Relaxed surfaces of CoMn3Si4 (R3)

Miller indices refer to the conventional cell with roughly a = 6.3 Å, c = 7.8 Å. A slab's termination, or an adsorbate's site, needn't be the most stable one. Unless it was free, the lattice is the bulk crystal's, which may come from another functional.

A (10-11) slab (3 Co, 9 Mn and 12 Si atoms, net moment 21.7 μB), relaxed in r2SCAN with the first 8 atoms held:
24
Lattice="4.5133 0 0 0.0157 4.5133 0 0 0 26.5323" pbc="T T F"
Si 3.843 0.673 11.672
Mn 2.902 2.863 11.653
Mn 1.656 0.651 12.62
Si 0.728 2.97 12.562
Mn 3.872 1.614 13.862
Si 2.972 3.791 13.973
Si 1.556 1.552 14.798
Co 0.658 3.869 14.879
Si 3.892 0.576 7.108
Mn 2.914 2.825 7.102
Mn 1.644 0.693 8.042
Si 0.717 3.006 8.027
Mn 3.861 1.628 9.361
Si 2.966 3.828 9.456
Si 1.554 1.584 10.251
Co 0.654 3.89 10.369
Si 3.857 0.627 16.203
Mn 2.926 2.832 16.166
Si 0.731 2.921 17.046
Mn 1.674 0.614 17.146
Mn 3.873 1.554 18.43
Si 2.951 3.773 18.698
Co 0.674 3.966 19.119
Si 1.562 1.749 19.31

A (10-11) slab (3 Co, 9 Mn and 12 Si atoms, net moment 21.2 μB), relaxed in r2SCAN with the first 8 atoms held:
24
Lattice="4.5133 0 0 0.0157 4.5133 0 0 0 26.5786" pbc="T T F"
Mn 3.872 1.614 11.653
Si 2.972 3.791 11.764
Si 1.556 1.552 12.59
Co 0.658 3.869 12.671
Si 3.859 0.657 13.977
Mn 2.918 2.847 13.958
Mn 1.672 0.635 14.925
Si 0.744 2.955 14.867
Mn 3.859 1.763 7.125
Si 2.939 3.993 7.266
Si 1.577 1.598 7.891
Co 0.683 3.928 8.198
Si 3.853 0.695 9.45
Mn 2.901 2.892 9.46
Si 0.723 2.968 10.321
Mn 1.668 0.662 10.389
Mn 3.879 1.567 16.207
Si 2.979 3.776 16.317
Si 1.572 1.547 17.089
Co 0.671 3.87 17.137
Mn 2.949 2.79 18.469
Si 3.955 0.589 18.699
Si 0.692 2.789 19.266
Mn 1.733 0.494 19.445

A (11-20) slab (4 Co, 12 Mn and 16 Si atoms, net moment 30.8 μB), relaxed in r2SCAN with the first 12 atoms held:
32
Lattice="4.5133 0 0 -0.0315 6.3716 0 0 0 26.653" pbc="T T F"
Mn 0.641 3.168 11.655
Mn 2.857 1.61 11.85
Si 0.67 0.953 12.535
Co 3.855 5.481 12.535
Si 1.541 4.784 13.119
Si 3.785 3.205 13.534
Si 2.973 0.602 14.147
Mn 1.611 2.486 14.099
Mn 0.625 6.354 14.852
Mn 2.841 4.795 15.047
Co 3.871 2.295 15.731
Si 0.654 4.139 15.731
Si 3.79 2.798 7.062
Si 2.932 0.607 7.715
Mn 1.535 2.526 7.719
Mn 0.646 0.018 8.383
Mn 2.908 4.722 8.528
Si 0.681 4.158 9.262
Co 3.878 2.288 9.417
Si 1.559 1.559 9.948
Si 3.802 0.013 10.323
Mn 1.59 5.643 10.888
Si 2.949 3.792 10.955
Si 1.572 1.62 16.346
Si 3.793 0.048 16.684
Mn 1.58 5.696 17.225
Si 2.979 3.784 17.455
Mn 0.682 3.277 18.212
Mn 2.863 1.511 18.373
Co 3.939 5.499 18.775
Si 0.639 1.035 19.095
Si 1.737 5.31 19.585

A (01-12) slab (4 Co, 12 Mn and 16 Si atoms, net moment 29.4 μB), relaxed in r2SCAN with the first 12 atoms held:
32
Lattice="4.5133 0 0 0 6.394 0 0 0 26.6724" pbc="T T F"
Si 2.94 0.585 10.971
Mn 1.641 2.512 10.983
Co 0.627 0 11.668
Mn 2.886 4.761 11.859
Mn 3.857 2.318 12.541
Si 0.712 4.196 12.578
Si 1.54 1.613 13.161
Si 3.843 0 13.512
Si 2.956 3.782 14.157
Mn 1.656 5.709 14.168
Co 0.642 3.197 14.854
Mn 2.902 1.564 15.045
Si 3.678 6.027 7
Mn 1.45 5.688 7.711
Si 2.926 3.793 7.834
Mn 2.912 1.507 8.545
Co 0.617 3.204 8.622
Si 0.712 0.996 9.3
Mn 3.844 5.513 9.387
Si 1.55 4.828 9.957
Si 3.806 3.219 10.345
Mn 3.864 5.504 15.717
Si 0.729 1.015 15.794
Si 1.562 4.798 16.35
Si 3.879 3.189 16.721
Si 2.988 0.581 17.337
Mn 1.695 2.545 17.384
Co 0.663 6.351 17.937
Mn 2.923 4.778 18.281
Si 0.686 4.27 18.854
Mn 4.032 2.149 18.989
Si 1.828 1.186 19.442

A (3-1-21) slab (6 Co, 18 Mn and 24 Si atoms, net moment 46.2 μB), relaxed in r2SCAN with the first 16 atoms held:
48
Lattice="4.5133 0 0 -0.0472 10.078 0 0 0 24.989" pbc="T T F"
Si 2.973 0.059 11.182
Co 3.855 5.198 11.2
Mn 2.826 7.786 11.344
Si 3.785 2.723 11.426
Si 1.541 4.351 11.534
Mn 1.611 1.861 11.734
Mn 0.61 9.326 11.654
Si 0.639 6.946 11.785
Co 3.871 1.162 13.222
Si 2.942 6.102 13.204
Mn 2.841 3.751 13.365
Si 3.754 8.765 13.448
Si 1.557 0.316 13.555
Mn 0.625 5.291 13.675
Si 0.654 2.911 13.807
Mn 1.58 7.904 13.755
Si 3.041 8.216 7.117
Mn 2.956 5.724 7.161
Si 3.872 0.748 7.318
Si 1.633 2.466 7.344
Co 3.888 3.112 7.401
Si 0.719 4.896 7.572
Mn 0.699 7.291 7.564
Mn 1.568 9.98 7.68
Si 2.938 4.094 9.193
Co 3.863 9.219 9.193
Mn 2.843 1.719 9.32
Si 3.792 6.765 9.388
Si 1.553 8.368 9.5
Mn 0.656 3.283 9.608
Mn 1.591 5.892 9.687
Si 0.646 0.916 9.772
Si 2.946 2.038 15.239
Co 3.854 7.186 15.231
Mn 2.77 9.771 15.407
Si 3.795 4.745 15.454
Si 1.58 6.346 15.593
Mn 0.641 1.273 15.722
Mn 1.609 3.894 15.751
Si 0.548 8.971 15.896
Co 3.925 3.132 17.092
Si 2.934 8.08 17.294
Mn 2.861 5.607 17.515
Si 3.752 0.756 17.594
Si 1.717 2.447 17.671
Mn 0.603 7.207 17.799
Mn 1.505 9.962 17.874
Si 0.64 4.778 17.993

A (11-23) slab (6 Co, 18 Mn and 24 Si atoms, net moment 45.6 μB), relaxed in r2SCAN with the first 16 atoms held:
48
Lattice="4.5133 0 0 -0.0157 10.1062 0 0 0 25.0063" pbc="T T F"
Mn 0.657 3.863 11.192
Si 1.557 9.051 11.171
Mn 1.627 1.329 11.315
Si 0.67 6.368 11.382
Si 2.973 4.727 11.558
Co 3.871 9.825 11.648
Si 3.801 2.092 11.82
Mn 2.857 7.225 11.79
Si 1.557 2.983 13.187
Mn 0.641 7.901 13.208
Mn 1.611 5.367 13.33
Si 0.67 0.3 13.398
Si 2.957 8.765 13.574
Co 3.871 3.757 13.664
Mn 2.857 1.157 13.805
Si 3.785 6.13 13.835
Si 1.561 1.004 7.128
Mn 0.827 6.041 7.111
Mn 1.635 3.38 7.228
Si 0.558 8.463 7.235
Si 3.858 4.161 7.616
Si 3.111 6.649 7.562
Mn 2.822 9.226 7.686
Co 3.902 1.801 7.757
Si 1.602 5.026 9.133
Mn 0.621 9.924 9.153
Mn 1.599 7.41 9.28
Si 0.718 2.337 9.395
Si 2.929 0.679 9.512
Co 3.904 5.763 9.644
Mn 2.907 3.207 9.759
Si 3.784 8.143 9.774
Mn 0.659 1.839 15.228
Si 1.558 7.041 15.204
Mn 1.604 9.422 15.326
Si 0.61 4.342 15.443
Si 2.94 2.716 15.577
Co 3.895 7.829 15.683
Si 3.795 0.061 15.829
Mn 2.79 5.206 15.874
Si 1.473 0.855 17.34
Mn 0.519 5.92 17.291
Mn 1.535 3.259 17.41
Co 3.783 1.681 17.493
Si 0.767 8.482 17.493
Si 2.808 6.846 17.603
Si 3.759 3.956 17.845
Mn 3.065 9.232 17.977

A (02-21) slab (4 Co, 12 Mn and 16 Si atoms, net moment 30.8 μB), relaxed in r2SCAN with the first 14 atoms held:
32
Lattice="6.3717 0 0 -3.1635 5.5309 0 0 0 24.4307" pbc="T T F"
Mn 3.894 0.421 10.582
Co 0.91 3.168 10.611
Mn 3.229 4.727 10.638
Si -0.587 1.496 11.404
Si 3.185 2.524 11.38
Si -0.927 4.234 11.366
Mn 1.59 0.886 12.073
Si 1.618 4.622 12.358
Co 4.096 1.32 13.22
Mn 0.043 2.879 13.247
Mn 3.916 4.104 13.191
Si -0.001 0.676 13.989
Si 2.259 2.386 13.975
Si -0.565 5.179 14.012
Si -1.458 3.324 7.087
Mn 3.169 1.16 7.831
Mn 0.602 2.188 7.923
Co -2.223 5.103 8.255
Si 2.598 3.44 8.557
Si 5.345 0.497 8.67
Si 0.036 4.404 8.729
Mn 4.734 2.716 9.506
Si 1.656 1.014 9.788
Mn 1.612 4.556 14.684
Si -1.566 2.752 14.959
Co -2.245 4.949 15.757
Mn 3.274 1.016 15.896
Mn 0.739 2.227 15.878
Si 2.705 3.342 16.534
Si 5.481 0.499 16.578
Si -0.036 4.373 16.559
Mn -1.52 2.682 17.322

A (0001) slab (4 Co, 12 Mn and 16 Si atoms, net moment 31.2 μB), relaxed in r2SCAN with the first 14 atoms held:
32
Lattice="6.394 0 0 -3.197 5.5373 0 0 0 24.324" pbc="T T F"
Si 3.782 0.354 10.432
Si 1.613 2.085 10.432
Si 4.196 3.098 10.432
Mn -0.685 1.411 11.189
Mn 2.318 4.239 11.189
Mn -1.633 5.425 11.189
Si 0 3.692 11.991
Co 3.197 1.846 12.333
Si 4.81 0.24 13.029
Si 0.999 1.252 13.029
Si 3.782 4.046 13.029
Mn -0.879 2.393 13.786
Mn 1.564 3.579 13.786
Mn -0.685 5.102 13.786
Co 0 0 7.416
Si 0.559 2.217 7.756
Si -1.556 3.945 7.756
Si 0.997 4.913 7.756
Mn 2.31 0.575 8.528
Mn 4.741 1.713 8.528
Mn 2.54 3.249 8.528
Si 0 0 9.498
Co 0 3.692 9.741
Si 3.197 1.846 14.582
Co 0 0 14.817
Si 0.573 2.158 15.683
Si -1.614 3.962 15.683
Si 1.041 4.954 15.683
Mn 2.275 0.58 16.423
Mn 4.754 1.68 16.423
Mn 2.562 3.277 16.423
Si 0 0 17.238

A (21-31) slab (6 Co, 18 Mn and 24 Si atoms, net moment 45.4 μB), relaxed in r2SCAN with the first 18 atoms held:
48
Lattice="4.5133 0 0 0.0472 10.078 0 0 0 26.7877" pbc="T T F"
Si 3.875 6.946 11.182
Si 1.556 3.09 11.563
Si 2.956 0.687 11.843
Mn 1.688 7.352 12.04
Mn 2.918 4.861 12.207
Co 0.642 1.162 12.619
Mn 3.904 8.768 12.719
Si 0.744 5.364 12.97
Si 3.859 2.911 13.204
Si 1.588 9.132 13.584
Si 2.988 6.729 13.865
Mn 1.672 3.316 14.062
Mn 2.902 0.825 14.228
Co 0.674 7.205 14.64
Mn 3.888 4.733 14.74
Si 0.728 1.329 14.992
Si 3.89 8.953 15.225
Si 1.572 5.097 15.605
Si 3.944 4.938 7.219
Si 2.773 9.23 7.892
Mn 1.695 5.342 7.974
Mn 2.854 2.96 8.094
Mn 3.875 6.933 8.579
Co 0.597 9.19 8.753
Si 0.664 3.409 8.88
Si 3.903 1.009 8.986
Si 1.575 7.182 9.456
Si 2.967 4.754 9.828
Mn 1.657 1.308 9.871
Mn 2.969 8.91 10.26
Co 0.652 5.223 10.604
Mn 3.864 2.715 10.712
Si 0.785 9.424 11.001
Si 2.979 2.668 15.865
Mn 1.712 9.373 16.068
Mn 2.937 6.863 16.266
Co 0.658 3.189 16.592
Mn 3.869 0.682 16.851
Si 0.746 7.347 16.961
Si 3.88 4.902 17.35
Si 1.583 1.011 17.84
Si 2.943 8.835 18.069
Mn 1.654 5.246 18.183
Mn 2.984 2.861 18.265
Co 0.656 9.116 18.42
Mn 3.925 6.79 18.788
Si 0.732 3.034 18.987
Si 1.639 7.293 19.443

A (2-1-13) slab (6 Co, 18 Mn and 24 Si atoms, net moment 44.7 μB), relaxed in r2SCAN with the first 20 atoms held:
48
Lattice="4.5133 0 0 0.0157 10.1062 0 0 0 27.5477" pbc="T T F"
Co 0.642 9.825 11.437
Mn 3.857 2.194 11.535
Mn 1.656 5.925 12.01
Mn 2.902 8.336 12.133
Si 1.54 1.721 12.345
Si 2.956 4.092 12.607
Si 0.728 8.027 12.994
Si 3.843 0.3 13.187
Co 0.642 3.757 13.453
Mn 3.872 6.232 13.551
Mn 1.672 9.964 14.026
Mn 2.902 2.268 14.148
Si 1.556 5.759 14.361
Si 2.972 8.131 14.623
Si 0.728 1.959 15.009
Si 3.859 4.339 15.202
Co 0.658 7.796 15.468
Mn 3.872 0.164 15.566
Mn 1.672 3.896 16.042
Mn 2.918 6.306 16.164
Si 3.581 8.004 7.085
Mn 1.346 7.965 7.898
Mn 2.85 0.107 8.055
Si 2.902 6.204 8.598
Si 0.66 10.097 8.989
Si 3.846 2.19 9.078
Co 0.634 5.859 9.539
Mn 3.822 8.267 9.574
Mn 1.647 1.892 9.981
Mn 2.955 4.288 10.006
Si 1.545 7.824 10.315
Si 2.932 0.063 10.618
Si 0.755 3.951 10.861
Si 3.829 6.402 11.192
Si 1.578 9.816 16.387
Si 2.967 2.069 16.704
Si 0.73 5.992 17.01
Si 3.886 8.36 17.215
Co 0.68 1.734 17.444
Mn 3.91 4.119 17.584
Mn 1.713 7.937 18.034
Mn 2.939 0.234 18.224
Si 1.592 3.728 18.429
Si 2.901 5.89 18.801
Si 0.716 10.054 18.906
Co 0.631 5.707 19.284
Mn 4.009 8.04 19.657
Si 1.791 7.319 20.415
